Relaxed structures: Fm-3m NaCl(110) on R-3m SrCN2(01-12)

3 cells of NaCl(110) on 3 of SrCN2(01-12), with [1-1-2] along [20-2-1]; the film is strained by +0.7% and −0.3% in the plane and +0.1% along its normal. The learned potential PET-MAD placed the film on the substrate, for up to three pairs of terminations. DFT then relaxed up to 6 Å on each side of the interface, with the rest of the substrate held and the rest of the film rigid, and the same atoms of each slab alone.

The interface (18 C, 30 Cl, 36 N, 30 Na and 18 Sr atoms), relaxed in r2SCAN+rVV10:
132
Lattice="3.9522 5.533 0 -7.9044 5.533 0 0 0 50.4" pbc="T T F"
N 0.002 2.302 7.123
N -3.95 7.835 7.123
N 0.002 7.835 7.123
C 0.003 1.136 7.477
Sr -1.973 3.843 7.521
Sr 1.979 3.843 7.521
C -3.95 6.669 7.477
C 0.003 6.669 7.477
Sr -1.973 9.376 7.521
N -3.949 5.491 7.86
N 0.003 5.491 7.86
N -3.949 11.024 7.86
N -1.977 3.756 10.084
N 1.975 3.756 10.084
N -1.977 9.289 10.084
Sr -3.952 5.396 10.521
Sr 0.001 5.396 10.521
Sr -3.952 10.929 10.521
C -1.977 2.625 10.559
C -5.929 8.158 10.559
C -1.977 8.158 10.559
N -1.977 1.496 11.039
N -5.929 7.029 11.039
N -1.977 7.029 11.039
N -3.952 5.188 13.153
N 0 5.188 13.153
N -3.952 10.721 13.153
C -3.952 4.065 13.661
C 0 4.065 13.661
Sr -5.928 6.832 13.661
Sr -1.976 6.832 13.661
Sr 1.976 6.832 13.661
C -3.952 9.598 13.661
N -3.952 2.942 14.17
N 0 2.942 14.17
N -3.952 8.475 14.17
N -5.928 6.599 16.271
N -1.976 6.599 16.271
N 1.976 6.599 16.271
Sr 0 2.71 16.779
C -5.928 5.476 16.779
C -1.976 5.476 16.779
C 1.976 5.476 16.779
Sr -3.952 8.243 16.779
Sr 0 8.243 16.779
N -5.928 4.354 17.288
N -1.976 4.354 17.288
N 1.976 4.354 17.288
N 0.029 7.968 19.337
N 0.052 2.499 19.431
N -4.027 8.077 19.377
C -4.02 6.897 19.72
Sr -1.995 4.099 19.835
C -0.003 6.846 19.834
C 0.069 1.378 19.936
Sr 1.994 4.217 19.924
Sr -1.967 9.549 19.967
N -4.005 5.73 20.099
N -0.028 5.721 20.328
N 0.076 0.263 20.461
N -1.831 7.727 22.216
N -2.201 4.155 22.431
Sr -3.819 6.181 22.621
C -1.806 8.879 22.644
N 1.967 4.236 22.679
C -2.286 3.007 22.872
N -5.749 4.544 22.935
Sr -0.229 5.741 22.89
Sr -0.024 0.518 23.058
C 2.059 3.108 23.177
N -2.346 1.862 23.308
N -5.767 7.532 23.704
Cl -2.338 6.633 25.336
Na -3.133 2.433 25.545
Cl -0.622 3.335 25.619
Na -5.154 5.977 25.574
Na 1.898 3.837 25.663
Cl -3.676 10.533 25.761
Cl -4.2 4.068 27.426
Cl 1.112 6 27.449
Na -2.826 8.574 27.436
Na -1.522 5.065 27.463
Na -0.226 1.385 27.585
Cl -5.455 7.706 27.644
Cl -0.888 3.2 29.506
Na 1.766 4.113 29.489
Na -4.822 5.874 29.522
Cl -2.18 6.836 29.478
Na 0.443 7.78 29.474
Cl -3.504 10.518 29.502
Na -0.214 1.314 31.468
Cl -4.166 4.081 31.468
Na -1.531 5.003 31.468
Cl 1.104 5.925 31.468
Cl -5.483 7.769 31.468
Na -2.849 8.692 31.468
Cl -0.873 3.159 33.432
Na 1.762 4.081 33.432
Na -4.825 5.925 33.432
Cl -2.19 6.847 33.432
Na 0.445 7.769 33.432
Cl -3.507 10.536 33.432
Na -0.214 1.314 35.396
Cl -4.166 4.081 35.396
Na -1.531 5.003 35.396
Cl 1.104 5.925 35.396
Cl -5.483 7.769 35.396
Na -2.849 8.692 35.396
Cl -0.873 3.159 37.36
Na 1.762 4.081 37.36
Na -4.825 5.925 37.36
Cl -2.19 6.847 37.36
Na 0.445 7.769 37.36
Cl -3.507 10.536 37.36
Na -0.216 1.316 39.294
Cl -4.164 4.081 39.339
Na -1.533 5.004 39.294
Cl 1.105 5.925 39.339
Cl -5.482 7.769 39.339
Na -2.851 8.693 39.294
Cl -0.869 3.162 41.266
Cl -2.186 6.85 41.266
Cl -3.503 10.539 41.266
Na 1.77 4.085 41.358
Na -4.817 5.929 41.358
Na 0.453 7.774 41.358
Na -0.208 1.317 43.079
Na -1.526 5.005 43.079
Na -2.843 8.694 43.079
Cl -4.16 4.082 43.273
Cl 1.11 5.927 43.273
Cl -5.477 7.771 43.273

The strained slab of Fm-3m NaCl(110) alone (30 Cl and 30 Na atoms), relaxed in r2SCAN+rVV10:
60
Lattice="3.9522 5.533 0 -7.9044 5.533 0 0 0 32" pbc="T T F"
Cl -0.882 3.149 7.143
Cl -2.196 6.839 7.142
Cl -3.516 10.527 7.139
Na 1.747 4.073 7.331
Na -4.831 5.92 7.33
Na 0.435 7.763 7.335
Na -2.858 8.688 9.047
Na -0.221 1.304 9.051
Na -1.539 4.997 9.052
Cl -5.493 7.763 9.15
Cl -4.177 4.076 9.151
Cl 1.096 5.92 9.152
Cl -0.881 3.151 11.08
Na 1.753 4.074 11.124
Na -4.83 5.921 11.123
Cl -2.198 6.839 11.08
Na 0.437 7.765 11.12
Cl -3.516 10.529 11.08
Na -0.222 1.308 13.056
Cl -4.174 4.074 13.056
Na -1.54 4.997 13.056
Cl 1.095 5.919 13.056
Cl -5.492 7.763 13.056
Na -2.857 8.685 13.056
Cl -0.881 3.152 15.02
Na 1.754 4.075 15.02
Na -4.833 5.919 15.02
Cl -2.198 6.841 15.02
Na 0.437 7.763 15.02
Cl -3.516 10.53 15.02
Na -0.222 1.308 16.984
Cl -4.174 4.074 16.984
Na -1.54 4.997 16.984
Cl 1.095 5.919 16.984
Cl -5.492 7.763 16.984
Na -2.857 8.685 16.984
Cl -0.881 3.152 18.948
Na 1.754 4.075 18.948
Na -4.833 5.919 18.948
Cl -2.198 6.841 18.948
Na 0.437 7.763 18.948
Cl -3.516 10.53 18.948
Na -0.224 1.309 20.882
Cl -4.172 4.074 20.927
Na -1.542 4.998 20.882
Cl 1.097 5.919 20.927
Cl -5.49 7.763 20.927
Na -2.859 8.687 20.882
Cl -0.877 3.155 22.854
Na 1.762 4.079 22.947
Na -4.825 5.923 22.947
Cl -2.194 6.844 22.854
Na 0.444 7.767 22.947
Cl -3.512 10.533 22.854
Na -0.217 1.31 24.667
Na -1.534 4.999 24.667
Na -2.852 8.688 24.667
Cl -4.168 4.076 24.861
Cl 1.101 5.921 24.861
Cl -5.486 7.765 24.861
